Relaxed crystal structures

K2GeTe3 (C2/m), relaxed in r2SCAN:
{"group": "C2/m", "cell": {"a": 14.727, "b": 7.515, "c": 10.403, "beta": 123.41}, "sites": [["K", "4i", 0.0949, 0, 0.3877], ["K", "4i", 0.3305, 0, 0.1844], ["Ge", "4i", 0.374, 0, 0.8116], ["Te", "4g", 0, 0.2425, 0], ["Te", "4i", 0.1909, 0, 0.7824], ["Te", "4i", 0.381, 0, 0.5728]]}

KGe3As3 (Pnma), relaxed in r2SCANh:
{"group": "Pnma", "cell": {"a": 10.128, "b": 3.799, "c": 19.581}, "sites": [["K", "4c", 0.273, 0.25, 0.056], ["Ge", "4c", -0.0367, 0.25, 0.6297], ["Ge", "4c", 0.3624, 0.25, 0.3407], ["Ge", "4c", 0.3683, 0.25, 0.7493], ["As", "4c", -0.01, 0.25, 0.8602], ["As", "4c", 0.1732, 0.25, 0.4159], ["As", "4c", 0.2809, 0.25, 0.2252]]}

RbGe3As3 (Pnma), relaxed in r2SCAN:
{"group": "Pnma", "cell": {"a": 10.192, "b": 3.829, "c": 19.872}, "sites": [["Rb", "4c", 0.2507, 0.25, 0.05], ["Ge", "4c", -0.0129, 0.25, 0.6342], ["Ge", "4c", 0.3367, 0.25, 0.3381], ["Ge", "4c", 0.3899, 0.25, 0.7469], ["As", "4c", 0.0175, 0.25, 0.8597], ["As", "4c", 0.1471, 0.25, 0.4117], ["As", "4c", 0.2588, 0.25, 0.2231]]}
